Relaxed surfaces of Sc4ZrN5 (Immm)

Miller indices refer to the conventional cell with roughly a = 3.2 Å, b = 4.5 Å, c = 16.0 Å. A slab's termination, or an adsorbate's site, needn't be the most stable one. Unless it was free, the lattice is the bulk crystal's, which may come from another functional.

A (105) slab with H added as an adsorbate (1 H, 40 N, 32 Sc and 8 Zr atoms), relaxed in RPBE with the first 40 atoms held:
81
Lattice="9.1026 0 0 -2.2757 11.4 0 0 0 21.8893" pbc="T T F"
N 0 2.276 6.298
N 4.551 2.276 6.298
Sc 0 4.521 6.335
Sc 4.551 4.521 6.335
N 2.276 4.586 6.287
N 6.827 4.586 6.287
N 0 6.847 6.279
N 4.551 6.847 6.279
N 2.276 9.091 6.294
N 6.827 9.091 6.294
N 0 11.396 6.311
N 4.551 11.396 6.311
Sc 0 0.017 6.364
Sc 4.551 0.017 6.364
Sc 2.276 2.242 6.351
Sc 6.827 2.242 6.351
Zr 2.276 6.867 6.363
Zr 6.827 6.867 6.363
Sc 0 9.165 6.369
Sc 4.551 9.165 6.369
Sc 0 2.261 8.547
N 2.276 2.277 8.539
Sc 4.551 2.261 8.547
N 6.827 2.277 8.539
N 0 4.562 8.53
N 4.551 4.562 8.53
N 2.276 6.846 8.493
N 6.827 6.846 8.493
N 0 9.126 8.545
N 4.551 9.126 8.545
N -2.276 11.396 8.55
N 2.276 11.396 8.55
Sc 2.276 0.002 8.556
Sc 6.827 0.002 8.556
Zr 2.276 4.543 8.557
Zr 6.827 4.543 8.557
Sc 0 6.86 8.574
Sc 4.551 6.86 8.574
Sc 2.276 9.151 8.576
Sc 6.827 9.151 8.576
N 2.276 0.021 10.832
Zr 6.827 2.301 10.831
Sc 0.003 4.584 10.837
N 2.276 4.561 10.838
Sc 4.548 4.583 10.838
N 6.827 4.564 10.849
N 0 6.849 10.838
N 4.551 6.849 10.837
Sc 6.831 6.849 10.833
Sc 2.272 6.857 10.835
Sc -0.001 9.132 10.831
N 2.273 9.122 10.845
Sc 4.552 9.102 10.814
N 6.83 9.124 10.845
Sc -2.239 11.385 10.836
Sc 2.239 11.385 10.835
N 6.827 0.003 10.897
N 0.001 2.28 10.865
Zr 2.276 2.252 10.861
N 4.55 2.281 10.866
Sc 2.274 4.601 13.035
Sc 6.828 4.604 13.037
Sc 0 6.831 13.021
Sc 4.551 6.827 13.022
Sc 2.281 9.084 13.032
Sc 6.822 9.081 13.032
Zr 4.551 11.382 13.022
Sc 0.001 2.327 13.068
N 2.275 2.287 13.059
Sc 4.55 2.326 13.068
N 6.827 2.257 13.091
N 0 4.57 13.086
N 4.552 4.571 13.084
N 2.275 6.849 13.062
N 6.828 6.852 13.067
N 0.001 9.16 13.082
N 4.551 9.152 13.082
N 2.287 11.396 13.096
N 6.815 11.396 13.095
Zr 0.001 11.356 13.314
H 2.276 0.094 15.255

A (105) slab with OH added as an adsorbate (1 H, 40 N, 1 O, 32 Sc and 8 Zr atoms), relaxed in RPBE with the first 40 atoms held:
82
Lattice="9.1026 0 0 -2.2757 11.4 0 0 0 21.8893" pbc="T T F"
N 0 2.276 6.298
N 4.551 2.276 6.298
Sc 0 4.521 6.335
Sc 4.551 4.521 6.335
N 2.276 4.586 6.287
N 6.827 4.586 6.287
N 0 6.847 6.279
N 4.551 6.847 6.279
N 2.276 9.091 6.294
N 6.827 9.091 6.294
N 0 11.396 6.311
N 4.551 11.396 6.311
Sc 0 0.017 6.364
Sc 4.551 0.017 6.364
Sc 2.276 2.242 6.351
Sc 6.827 2.242 6.351
Zr 2.276 6.867 6.363
Zr 6.827 6.867 6.363
Sc 0 9.165 6.369
Sc 4.551 9.165 6.369
Sc 0 2.261 8.547
N 2.276 2.277 8.539
Sc 4.551 2.261 8.547
N 6.827 2.277 8.539
N 0 4.562 8.53
N 4.551 4.562 8.53
N 2.276 6.846 8.493
N 6.827 6.846 8.493
N 0 9.126 8.545
N 4.551 9.126 8.545
N -2.276 11.396 8.55
N 2.276 11.396 8.55
Sc 2.276 0.002 8.556
Sc 6.827 0.002 8.556
Zr 2.276 4.543 8.557
Zr 6.827 4.543 8.557
Sc 0 6.86 8.574
Sc 4.551 6.86 8.574
Sc 2.276 9.151 8.576
Sc 6.827 9.151 8.576
N 2.275 0.018 10.849
Zr 6.827 2.302 10.826
Sc 0.003 4.585 10.835
N 2.275 4.559 10.839
Sc 4.547 4.584 10.836
N 6.827 4.566 10.847
N 0 6.85 10.837
N 4.55 6.849 10.835
Sc 6.831 6.849 10.829
Sc 2.271 6.856 10.831
Sc -0.001 9.137 10.836
N 2.272 9.122 10.844
Sc 4.552 9.101 10.81
N 6.83 9.123 10.844
Sc -2.237 11.387 10.839
Sc 2.237 11.386 10.838
N 6.827 0.004 10.892
N 0.001 2.281 10.864
Zr 2.275 2.252 10.863
N 4.55 2.282 10.864
Sc 2.274 4.602 13.034
Sc 6.828 4.606 13.033
Sc 0 6.835 13.016
Sc 4.551 6.828 13.018
Sc 2.282 9.084 13.022
Sc 6.819 9.081 13.022
Zr 4.551 11.382 13.017
Sc -0.006 2.331 13.059
N 2.275 2.281 13.066
Sc 4.557 2.33 13.059
N 6.826 2.262 13.09
N 0 4.57 13.087
N 4.551 4.571 13.085
N 2.275 6.848 13.064
N 6.827 6.852 13.068
N 4.55 9.15 13.081
N 0.001 9.153 13.082
N 2.301 11.398 13.089
N 6.801 11.397 13.088
Zr 0 11.367 13.381
O 2.275 0.033 15.394
H -0.011 10.815 16.133

A (105) slab with OH added as an adsorbate (1 H, 40 N, 1 O, 32 Sc and 8 Zr atoms), relaxed in RPBE with the first 40 atoms held:
82
Lattice="9.1026 0 0 -2.2757 11.4 0 0 0 21.8893" pbc="T T F"
N 0 2.276 6.298
N 4.551 2.276 6.298
Sc 0 4.521 6.335
Sc 4.551 4.521 6.335
N 2.276 4.586 6.287
N 6.827 4.586 6.287
N 0 6.847 6.279
N 4.551 6.847 6.279
N 2.276 9.091 6.294
N 6.827 9.091 6.294
N 0 11.396 6.311
N 4.551 11.396 6.311
Sc 0 0.017 6.364
Sc 4.551 0.017 6.364
Sc 2.276 2.242 6.351
Sc 6.827 2.242 6.351
Zr 2.276 6.867 6.363
Zr 6.827 6.867 6.363
Sc 0 9.165 6.369
Sc 4.551 9.165 6.369
Sc 0 2.261 8.547
N 2.276 2.277 8.539
Sc 4.551 2.261 8.547
N 6.827 2.277 8.539
N 0 4.562 8.53
N 4.551 4.562 8.53
N 2.276 6.846 8.493
N 6.827 6.846 8.493
N 0 9.126 8.545
N 4.551 9.126 8.545
N -2.276 11.396 8.55
N 2.276 11.396 8.55
Sc 2.276 0.002 8.556
Sc 6.827 0.002 8.556
Zr 2.276 4.543 8.557
Zr 6.827 4.543 8.557
Sc 0 6.86 8.574
Sc 4.551 6.86 8.574
Sc 2.276 9.151 8.576
Sc 6.827 9.151 8.576
Sc 0 0.006 10.832
N 0 2.286 10.803
Sc 4.551 4.578 10.837
Sc 2.274 6.846 10.831
Sc 6.829 6.846 10.83
N 0 6.852 10.834
N 4.551 6.85 10.835
Sc -0.002 9.095 10.812
N 2.275 9.121 10.841
Sc 4.553 9.096 10.811
N 6.827 9.117 10.837
Sc 2.275 11.393 10.818
N 2.273 0.005 10.905
N 6.829 0.004 10.905
Zr 2.235 2.302 10.859
N 4.551 2.285 10.856
Zr 6.867 2.302 10.859
Sc 0 4.562 10.865
N 2.271 4.561 10.851
N 6.832 4.56 10.852
Sc 4.551 2.325 13.048
Sc 2.278 4.613 13.047
Sc 6.825 4.613 13.047
Sc -0.001 6.823 13.023
Sc 4.552 6.828 13.021
Sc 2.275 9.083 13.018
Sc 6.827 9.085 13.017
Zr -0.007 11.374 13.039
Zr 4.557 11.374 13.039
N 6.795 2.249 13.063
N 2.308 2.251 13.063
N 0 4.607 13.088
N 4.551 4.576 13.085
N 2.28 6.85 13.065
N 6.823 6.846 13.065
N 0.001 9.158 13.089
N 4.55 9.154 13.087
N 2.276 11.392 13.1
N 6.827 11.362 13.084
Sc 0 2.34 13.457
O -0.001 2.243 15.413
H 0.002 2.867 16.147

A (105) slab (40 N, 32 Sc and 8 Zr atoms), relaxed in RPBE with the first 40 atoms held:
80
Lattice="9.1026 0 0 -2.2757 11.4 0 0 0 21.8893" pbc="T T F"
N 0 2.276 6.298
N 4.551 2.276 6.298
Sc 0 4.521 6.335
Sc 4.551 4.521 6.335
N 2.276 4.586 6.287
N 6.827 4.586 6.287
N 0 6.847 6.279
N 4.551 6.847 6.279
N 2.276 9.091 6.294
N 6.827 9.091 6.294
N 0 11.396 6.311
N 4.551 11.396 6.311
Sc 0 0.017 6.364
Sc 4.551 0.017 6.364
Sc 2.276 2.242 6.351
Sc 6.827 2.242 6.351
Zr 2.276 6.867 6.363
Zr 6.827 6.867 6.363
Sc 0 9.165 6.369
Sc 4.551 9.165 6.369
Sc 0 2.261 8.547
N 2.276 2.277 8.539
Sc 4.551 2.261 8.547
N 6.827 2.277 8.539
N 0 4.562 8.53
N 4.551 4.562 8.53
N 2.276 6.846 8.493
N 6.827 6.846 8.493
N 0 9.126 8.545
N 4.551 9.126 8.545
N -2.276 11.396 8.55
N 2.276 11.396 8.55
Sc 2.276 0.002 8.556
Sc 6.827 0.002 8.556
Zr 2.276 4.543 8.557
Zr 6.827 4.543 8.557
Sc 0 6.86 8.574
Sc 4.551 6.86 8.574
Sc 2.276 9.151 8.576
Sc 6.827 9.151 8.576
Zr 2.276 2.308 10.828
Zr 6.827 2.308 10.827
Sc -0.001 4.584 10.835
N 2.276 4.568 10.849
Sc 4.552 4.584 10.836
N 6.827 4.569 10.85
Sc 2.276 6.844 10.832
Sc 6.827 6.843 10.831
N 0 6.852 10.838
N 4.551 6.852 10.838
Sc 0 9.096 10.812
N 2.275 9.122 10.843
Sc 4.551 9.096 10.813
N 6.827 9.122 10.843
Sc 2.276 11.391 10.813
Sc 6.827 11.391 10.813
N 2.275 0.002 10.898
N 6.827 0.001 10.898
N 0 2.285 10.86
N 4.551 2.285 10.86
Sc 2.276 4.604 13.037
Sc 6.827 4.602 13.036
Sc -0.001 6.826 13.024
Sc 4.552 6.827 13.024
Sc 2.276 9.082 13.018
Sc 6.826 9.081 13.019
Zr -0.001 11.382 13.026
Zr 4.551 11.384 13.026
N 0.001 0 13.106
N 4.551 -0.001 13.106
Sc 0 2.33 13.05
N 2.275 2.258 13.1
Sc 4.551 2.33 13.051
N 6.827 2.259 13.105
N 0 4.573 13.094
N 4.551 4.573 13.094
N 2.276 6.853 13.074
N 6.827 6.853 13.075
N 0 9.157 13.094
N 4.551 9.159 13.093

A (105) slab (20 N, 16 Sc and 4 Zr atoms), relaxed in r2SCAN:
40
Lattice="4.5081 0 0 -2.254 11.2905 0 0 0 21.8252" pbc="T T F"
N 2.254 4.538 7.538
N 0 6.781 7.535
Sc 0 0.014 7.611
Sc 2.254 2.22 7.595
N 0 2.253 7.557
Sc 0 4.474 7.577
Zr 2.254 6.801 7.602
N 2.254 9.009 7.553
Sc 0 9.08 7.615
N 0 11.285 7.57
N 2.254 6.782 9.722
Sc 2.254 0 9.788
Sc 0 2.237 9.776
N 2.254 2.251 9.766
N 0 4.518 9.758
Zr 2.254 4.499 9.787
Sc 0 6.794 9.802
N 0 9.037 9.774
Sc 2.254 9.061 9.806
N 2.254 11.286 9.781
Zr 2.254 2.28 12.038
Sc 0 4.542 12.05
N 0 6.784 12.044
Sc 2.254 6.779 12.038
Sc 0 9.008 12.02
Sc 2.254 11.276 12.023
N 0 2.261 12.067
N 2.254 4.528 12.059
N 2.254 9.033 12.051
N 0 11.287 12.103
Sc 0 2.305 14.248
Sc 2.254 4.559 14.23
Sc 0 6.765 14.215
Sc 2.254 8.99 14.21
Zr 0 11.269 14.223
N 2.254 2.242 14.287
N 0 4.526 14.268
N 2.254 6.785 14.255
N 0 9.061 14.273
N -2.254 11.288 14.29

A (105) slab with O added as an adsorbate (40 N, 1 O, 32 Sc and 8 Zr atoms), relaxed in r2SCAN with the first 40 atoms held:
81
Lattice="9.0161 0 0 -2.254 11.2905 0 0 0 21.8252" pbc="T T F"
Sc 2.254 2.22 6.345
Sc 6.762 2.22 6.345
N 0 2.253 6.307
N 4.508 2.253 6.307
Sc 0 4.474 6.327
N 2.254 4.538 6.288
Sc 4.508 4.474 6.327
N 6.762 4.538 6.288
N 0 6.781 6.285
N 4.508 6.781 6.285
N 2.254 9.009 6.303
N 6.762 9.009 6.303
N 0 11.285 6.32
N 4.508 11.285 6.32
Sc 0 0.014 6.361
Sc 4.508 0.014 6.361
Zr 2.254 6.801 6.352
Zr 6.762 6.801 6.352
Sc 0 9.08 6.365
Sc 4.508 9.08 6.365
Sc 2.254 0 8.538
Sc 6.762 0 8.538
Sc 0 2.237 8.526
Sc 4.508 2.237 8.526
N 2.254 2.251 8.516
N 6.762 2.251 8.516
N 0 4.518 8.508
Zr 2.254 4.499 8.537
N 4.508 4.518 8.508
Zr 6.762 4.499 8.537
N 2.254 6.782 8.472
N 6.762 6.782 8.472
N 0 9.037 8.524
N 4.508 9.037 8.524
N 2.254 11.286 8.531
N 6.762 11.286 8.531
Sc 0 6.794 8.552
Sc 4.508 6.794 8.552
Sc 2.254 9.061 8.556
Sc 6.762 9.061 8.556
N 2.254 0.027 10.712
Zr 2.254 2.204 10.843
N 0.001 2.255 10.826
N 4.507 2.256 10.827
Zr 6.762 2.269 10.794
Sc 0.005 4.543 10.802
N 2.254 4.514 10.786
Sc 4.503 4.541 10.8
N 6.763 4.519 10.802
N 0.001 6.779 10.786
Sc 2.249 6.799 10.796
N 4.508 6.781 10.789
Sc 6.768 6.79 10.789
N 2.249 9.034 10.804
Sc 4.509 9.018 10.775
N 6.767 9.037 10.805
Sc -0.001 9.058 10.81
Sc -2.206 11.268 10.817
Sc 2.206 11.269 10.815
N 6.762 0.002 10.85
N 8.96 0 13.023
Sc -0.005 2.302 13.025
N 2.255 2.307 12.987
Sc 4.513 2.302 13.025
N 6.761 2.252 13.008
N -0.004 4.521 13.004
N 4.512 4.527 13.003
Sc 2.252 4.555 12.988
Sc 6.764 4.564 12.98
Sc -0.001 6.783 12.968
N 2.259 6.777 12.978
Sc 4.509 6.77 12.963
N 6.757 6.779 12.985
N 0 9.003 12.996
Sc 2.244 8.997 12.987
N 4.508 9.048 13.002
Sc 6.772 8.993 12.986
N 2.309 11.289 13.022
Zr 4.508 11.258 12.984
Zr -0.001 11.268 13.519
O 2.256 0.028 15.304

A (105) slab with O added as an adsorbate (40 N, 1 O, 32 Sc and 8 Zr atoms), relaxed in r2SCAN with the first 40 atoms held:
81
Lattice="9.0161 0 0 -2.254 11.2905 0 0 0 21.8252" pbc="T T F"
Sc 2.254 2.22 6.345
Sc 6.762 2.22 6.345
N 0 2.253 6.307
N 4.508 2.253 6.307
Sc 0 4.474 6.327
N 2.254 4.538 6.288
Sc 4.508 4.474 6.327
N 6.762 4.538 6.288
N 0 6.781 6.285
N 4.508 6.781 6.285
N 2.254 9.009 6.303
N 6.762 9.009 6.303
N 0 11.285 6.32
N 4.508 11.285 6.32
Sc 0 0.014 6.361
Sc 4.508 0.014 6.361
Zr 2.254 6.801 6.352
Zr 6.762 6.801 6.352
Sc 0 9.08 6.365
Sc 4.508 9.08 6.365
Sc 2.254 0 8.538
Sc 6.762 0 8.538
Sc 0 2.237 8.526
Sc 4.508 2.237 8.526
N 2.254 2.251 8.516
N 6.762 2.251 8.516
N 0 4.518 8.508
Zr 2.254 4.499 8.537
N 4.508 4.518 8.508
Zr 6.762 4.499 8.537
N 2.254 6.782 8.472
N 6.762 6.782 8.472
N 0 9.037 8.524
N 4.508 9.037 8.524
N 2.254 11.286 8.531
N 6.762 11.286 8.531
Sc 0 6.794 8.552
Sc 4.508 6.794 8.552
Sc 2.254 9.061 8.556
Sc 6.762 9.061 8.556
N 2.266 0.02 10.825
Zr 2.276 2.234 10.823
N 4.497 2.248 10.791
N -0.024 2.26 10.805
Zr 6.723 2.271 10.818
Sc -0.013 4.546 10.794
N 2.254 4.53 10.771
Sc 4.5 4.515 10.83
N 6.746 4.513 10.817
N -0.004 6.787 10.795
Sc 2.252 6.794 10.792
N 4.513 6.776 10.793
Sc 6.764 6.782 10.795
Sc 0.005 9.044 10.801
N 2.255 9.013 10.779
Sc 4.524 9.007 10.765
N 6.777 9.039 10.809
Sc -2.214 11.28 10.805
Sc 2.237 11.276 10.79
N 4.538 11.289 10.836
N 2.137 2.394 12.874
N 2.389 11.18 12.881
N 6.735 2.226 13.036
Sc -0.015 2.324 12.993
N -0.028 4.543 13.002
N 4.487 4.522 13.045
Sc 6.732 4.546 13
Sc 2.242 4.565 12.971
Sc -0.003 6.768 12.97
N 2.254 6.782 12.973
Sc 4.511 6.762 12.97
N 6.762 6.783 12.998
Sc 2.271 8.993 12.951
N 4.536 9.041 13.004
Sc 6.784 9 12.982
N 0.021 9.075 13.048
Zr 4.513 11.251 12.963
N 0.029 0.01 13.061
Zr 2.323 0.041 13.285
Sc 4.392 2.182 13.324
O 3.272 1.033 14.673

A (105) slab (40 N, 32 Sc and 8 Zr atoms), relaxed in r2SCAN with the first 40 atoms held:
80
Lattice="9.0161 0 0 -2.254 11.2905 0 0 0 21.8252" pbc="T T F"
Sc 2.254 2.22 6.345
Sc 6.762 2.22 6.345
N 0 2.253 6.307
N 4.508 2.253 6.307
Sc 0 4.474 6.327
N 2.254 4.538 6.288
Sc 4.508 4.474 6.327
N 6.762 4.538 6.288
N 0 6.781 6.285
N 4.508 6.781 6.285
N 2.254 9.009 6.303
N 6.762 9.009 6.303
N 0 11.285 6.32
N 4.508 11.285 6.32
Sc 0 0.014 6.361
Sc 4.508 0.014 6.361
Zr 2.254 6.801 6.352
Zr 6.762 6.801 6.352
Sc 0 9.08 6.365
Sc 4.508 9.08 6.365
Sc 2.254 0 8.538
Sc 6.762 0 8.538
Sc 0 2.237 8.526
Sc 4.508 2.237 8.526
N 2.254 2.251 8.516
N 6.762 2.251 8.516
N 0 4.518 8.508
Zr 2.254 4.499 8.537
N 4.508 4.518 8.508
Zr 6.762 4.499 8.537
N 2.254 6.782 8.472
N 6.762 6.782 8.472
N 0 9.037 8.524
N 4.508 9.037 8.524
N 2.254 11.286 8.531
N 6.762 11.286 8.531
Sc 0 6.794 8.552
Sc 4.508 6.794 8.552
Sc 2.254 9.061 8.556
Sc 6.762 9.061 8.556
N 0 2.262 10.817
Zr 2.254 2.283 10.783
N 4.508 2.262 10.817
Zr 6.762 2.283 10.783
Sc 0 4.54 10.793
N 2.254 4.527 10.808
Sc 4.508 4.54 10.793
N 6.762 4.527 10.808
N 0 6.785 10.793
Sc 2.254 6.777 10.787
N 4.508 6.785 10.793
Sc 6.762 6.777 10.787
Sc 0 9.008 10.769
N 2.254 9.033 10.799
Sc 4.508 9.008 10.769
N 6.762 9.033 10.799
Sc 2.254 11.279 10.77
Sc 6.762 11.279 10.77
N 0 11.288 10.854
N 4.508 11.288 10.854
N 2.254 2.239 13.038
N 6.762 2.239 13.038
Sc 0 2.309 12.993
Sc 4.508 2.309 12.993
N 0 4.528 13.019
N 4.508 4.528 13.019
Sc 2.254 4.557 12.977
Sc 6.762 4.557 12.977
Sc 0 6.761 12.963
N 2.254 6.786 13.001
Sc 4.508 6.761 12.963
N 6.762 6.786 13.001
Sc 2.254 8.989 12.958
Sc 6.762 8.989 12.958
N 0 9.062 13.018
N 4.508 9.062 13.018
N -2.254 11.287 13.035
Zr 0 11.272 12.972
N 2.254 11.287 13.035
Zr 4.508 11.273 12.972

A (010) slab with N added as an adsorbate (41 N, 32 Sc and 8 Zr atoms), relaxed in RPBE with the first 40 atoms held:
81
Lattice="6.4474 0 0 0 16.1256 0 0 0 21.827" pbc="T T F"
N 1.612 1.576 6.246
N 4.836 1.576 6.246
N 1.612 14.549 6.246
N 4.836 14.549 6.246
Sc 0 3.265 6.325
Sc 3.224 3.265 6.325
N 1.612 4.827 6.268
N 4.836 4.827 6.268
Sc 0 6.434 6.317
Sc 3.224 6.434 6.317
N 1.612 8.063 6.301
N 4.836 8.063 6.301
Sc 0 9.692 6.317
Sc 3.224 9.692 6.317
N 1.612 11.299 6.268
N 4.836 11.299 6.268
Sc 0 12.861 6.325
Sc 3.224 12.861 6.325
Zr 0 0 6.36
Zr 3.224 0 6.36
N 0 0 8.48
N 3.224 0 8.48
Sc 1.612 1.659 8.536
Sc 4.836 1.659 8.536
N 0 3.225 8.5
N 3.224 3.225 8.5
Sc 1.612 4.83 8.527
Sc 4.836 4.83 8.527
N 0 6.453 8.51
N 3.224 6.453 8.51
Zr 1.612 8.063 8.525
Zr 4.836 8.063 8.525
N 0 9.672 8.51
N 3.224 9.672 8.51
Sc 1.612 11.295 8.527
Sc 4.836 11.295 8.527
N 0 12.901 8.5
N 3.224 12.901 8.5
Sc 1.612 14.467 8.536
Sc 4.836 14.467 8.536
Zr 0 0.001 10.793
Zr 3.224 0.002 10.797
N 1.612 1.608 10.811
N 4.835 1.608 10.811
Sc 0 3.232 10.788
Sc 3.224 3.238 10.795
N 1.617 4.835 10.816
N 4.83 4.835 10.816
Sc 0 6.416 10.806
Sc 3.224 6.425 10.809
N 1.615 8.056 10.829
N 4.832 8.056 10.829
Sc 0 9.69 10.822
Sc 3.224 9.704 10.811
N 1.621 11.296 10.823
N 4.826 11.296 10.823
Sc 0 12.893 10.793
Sc 3.224 12.892 10.785
N 1.612 14.519 10.812
N 4.835 14.519 10.812
N 0 9.724 12.916
N 0 -0.001 13.019
N 3.224 -0.001 13.018
Sc 1.613 1.632 13.005
Sc 4.834 1.632 13.005
N 0 3.224 13.044
N 3.224 3.22 13.047
Sc 1.605 4.794 12.991
Sc 4.842 4.795 12.991
N 0 6.408 13.011
Sc 1.636 11.357 13.001
Sc 4.811 11.357 13.001
N 0 12.9 13.05
Sc 1.607 14.51 13.005
Sc 4.84 14.51 13.005
N 3.224 6.491 13.091
Zr 1.594 8.057 13.073
Zr 4.853 8.058 13.072
N 3.224 9.633 13.053
N 3.224 12.897 13.051
N 0 9.131 14.218

A (010) slab with N added as an adsorbate (41 N, 32 Sc and 8 Zr atoms), relaxed in RPBE with the first 40 atoms held:
81
Lattice="6.4474 0 0 0 16.1256 0 0 0 21.827" pbc="T T F"
N 1.612 1.576 6.246
N 4.836 1.576 6.246
N 1.612 14.549 6.246
N 4.836 14.549 6.246
Sc 0 3.265 6.325
Sc 3.224 3.265 6.325
N 1.612 4.827 6.268
N 4.836 4.827 6.268
Sc 0 6.434 6.317
Sc 3.224 6.434 6.317
N 1.612 8.063 6.301
N 4.836 8.063 6.301
Sc 0 9.692 6.317
Sc 3.224 9.692 6.317
N 1.612 11.299 6.268
N 4.836 11.299 6.268
Sc 0 12.861 6.325
Sc 3.224 12.861 6.325
Zr 0 0 6.36
Zr 3.224 0 6.36
N 0 0 8.48
N 3.224 0 8.48
Sc 1.612 1.659 8.536
Sc 4.836 1.659 8.536
N 0 3.225 8.5
N 3.224 3.225 8.5
Sc 1.612 4.83 8.527
Sc 4.836 4.83 8.527
N 0 6.453 8.51
N 3.224 6.453 8.51
Zr 1.612 8.063 8.525
Zr 4.836 8.063 8.525
N 0 9.672 8.51
N 3.224 9.672 8.51
Sc 1.612 11.295 8.527
Sc 4.836 11.295 8.527
N 0 12.901 8.5
N 3.224 12.901 8.5
Sc 1.612 14.467 8.536
Sc 4.836 14.467 8.536
Zr 0.001 0 10.816
Zr 3.224 0 10.845
N 1.627 1.616 10.799
N 4.82 1.616 10.799
Sc 0 3.234 10.81
Sc 3.223 3.225 10.814
N 1.612 4.834 10.828
N 4.835 4.834 10.828
Sc 0 6.408 10.785
Sc 3.224 6.407 10.786
N 1.612 8.063 10.845
N 4.835 8.063 10.845
Sc 0 9.718 10.785
Sc 3.224 9.719 10.786
N 1.612 11.291 10.828
N 4.835 11.291 10.828
Sc 0 12.892 10.81
Sc 3.223 12.901 10.814
N 1.627 14.51 10.799
N 4.82 14.51 10.799
N 6.446 0 12.836
N 3.226 0 12.997
N 0 3.226 13.038
Sc 1.61 4.816 13
Sc 4.836 4.816 13
Zr 1.612 8.063 12.962
Zr 4.835 8.063 12.962
Sc 1.61 11.31 13
Sc 4.836 11.31 13
N 0 12.9 13.038
Sc 1.609 1.646 13.086
Sc 4.837 1.644 13.085
N 3.224 3.212 13.07
N 0 6.475 13.079
N 3.224 6.477 13.076
N 3.224 9.649 13.076
N 0 9.651 13.079
N 3.224 12.913 13.07
Sc 1.609 14.48 13.086
Sc 4.837 14.481 13.085
N 0.002 0 14.184

A (105) slab with N added as an adsorbate (41 N, 32 Sc and 8 Zr atoms), relaxed in RPBE with the first 40 atoms held:
81
Lattice="9.1026 0 0 -2.2757 11.4 0 0 0 21.8893" pbc="T T F"
N 0 2.276 6.298
N 4.551 2.276 6.298
Sc 0 4.521 6.335
Sc 4.551 4.521 6.335
N 2.276 4.586 6.287
N 6.827 4.586 6.287
N 0 6.847 6.279
N 4.551 6.847 6.279
N 2.276 9.091 6.294
N 6.827 9.091 6.294
N 0 11.396 6.311
N 4.551 11.396 6.311
Sc 0 0.017 6.364
Sc 4.551 0.017 6.364
Sc 2.276 2.242 6.351
Sc 6.827 2.242 6.351
Zr 2.276 6.867 6.363
Zr 6.827 6.867 6.363
Sc 0 9.165 6.369
Sc 4.551 9.165 6.369
Sc 0 2.261 8.547
N 2.276 2.277 8.539
Sc 4.551 2.261 8.547
N 6.827 2.277 8.539
N 0 4.562 8.53
N 4.551 4.562 8.53
N 2.276 6.846 8.493
N 6.827 6.846 8.493
N 0 9.126 8.545
N 4.551 9.126 8.545
N -2.276 11.396 8.55
N 2.276 11.396 8.55
Sc 2.276 0.002 8.556
Sc 6.827 0.002 8.556
Zr 2.276 4.543 8.557
Zr 6.827 4.543 8.557
Sc 0 6.86 8.574
Sc 4.551 6.86 8.574
Sc 2.276 9.151 8.576
Sc 6.827 9.151 8.576
Zr 6.828 2.304 10.838
Sc -0.002 4.582 10.84
N 2.275 4.582 10.833
Sc 4.553 4.582 10.842
N 4.553 6.849 10.838
Sc 6.828 6.84 10.823
N -0.002 6.855 10.841
Sc 2.274 6.857 10.828
Sc -0.003 9.107 10.814
N 2.274 9.116 10.842
Sc 4.554 9.098 10.803
N 6.827 9.122 10.84
Sc -2.267 11.389 10.822
Sc 2.267 11.39 10.821
N -0.017 2.286 10.852
Zr 2.275 2.287 10.868
N 4.568 2.286 10.853
N 6.827 4.569 10.856
N -0.001 11.394 10.877
N 4.55 11.393 10.893
N 2.275 2.286 12.91
Sc 6.828 4.606 13.038
Sc -0.016 6.835 13.02
Sc 4.566 6.834 13.017
Sc 2.281 9.085 13.016
Sc 6.821 9.08 13.014
Zr 4.55 11.363 13.015
Sc -0.013 2.32 13.129
Sc 4.566 2.319 13.125
N 6.826 2.267 13.112
N 0.006 4.572 13.092
N 4.545 4.57 13.091
Sc 2.274 4.669 13.066
N 2.274 6.84 13.066
N 6.828 6.853 13.076
N 4.55 9.149 13.09
N 0.001 9.168 13.103
Zr -0.002 11.366 13.104
N 2.289 11.383 13.086
N 6.814 11.385 13.083
N 2.266 2.019 14.245

A (105) slab with N added as an adsorbate (41 N, 32 Sc and 8 Zr atoms), relaxed in RPBE with the first 40 atoms held:
81
Lattice="9.1026 0 0 -2.2757 11.4 0 0 0 21.8893" pbc="T T F"
N 0 2.276 6.298
N 4.551 2.276 6.298
Sc 0 4.521 6.335
Sc 4.551 4.521 6.335
N 2.276 4.586 6.287
N 6.827 4.586 6.287
N 0 6.847 6.279
N 4.551 6.847 6.279
N 2.276 9.091 6.294
N 6.827 9.091 6.294
N 0 11.396 6.311
N 4.551 11.396 6.311
Sc 0 0.017 6.364
Sc 4.551 0.017 6.364
Sc 2.276 2.242 6.351
Sc 6.827 2.242 6.351
Zr 2.276 6.867 6.363
Zr 6.827 6.867 6.363
Sc 0 9.165 6.369
Sc 4.551 9.165 6.369
Sc 0 2.261 8.547
N 2.276 2.277 8.539
Sc 4.551 2.261 8.547
N 6.827 2.277 8.539
N 0 4.562 8.53
N 4.551 4.562 8.53
N 2.276 6.846 8.493
N 6.827 6.846 8.493
N 0 9.126 8.545
N 4.551 9.126 8.545
N -2.276 11.396 8.55
N 2.276 11.396 8.55
Sc 2.276 0.002 8.556
Sc 6.827 0.002 8.556
Zr 2.276 4.543 8.557
Zr 6.827 4.543 8.557
Sc 0 6.86 8.574
Sc 4.551 6.86 8.574
Sc 2.276 9.151 8.576
Sc 6.827 9.151 8.576
Zr 2.276 2.304 10.821
Zr 6.828 2.283 10.841
Sc -0.001 4.588 10.834
N 2.274 4.568 10.848
Sc 4.553 4.586 10.831
N 6.829 4.559 10.846
N 4.552 6.828 10.831
N -0.002 6.85 10.844
Sc 2.279 6.857 10.842
Sc 6.823 6.863 10.844
Sc -0.006 9.099 10.83
N 2.258 9.123 10.832
Sc 4.552 9.114 10.827
N 6.842 9.122 10.825
Sc 2.291 11.379 10.825
Sc 6.812 11.375 10.826
N 2.276 0.005 10.895
N 6.827 0.022 10.871
N 0 2.286 10.857
N 4.552 2.284 10.86
N 4.55 9.107 12.864
Sc 0.008 2.327 13.045
Sc 4.546 2.327 13.047
Sc 2.267 4.6 13.033
Sc 6.837 4.599 13.038
Sc -0.001 6.828 13.031
Sc 4.553 6.783 13.046
Zr -0.001 11.394 13.021
N 0.024 0.02 13.077
N 4.538 0.01 13.087
N 6.827 2.249 13.103
N 2.277 2.26 13.098
N -0.001 4.571 13.091
N 4.552 4.575 13.091
N 6.826 6.842 13.073
N 2.277 6.851 13.076
Sc 2.266 9.09 13.084
Sc 6.812 9.094 13.108
N 0.003 9.152 13.109
Zr 4.555 11.376 13.127
N 4.638 9.42 14.222
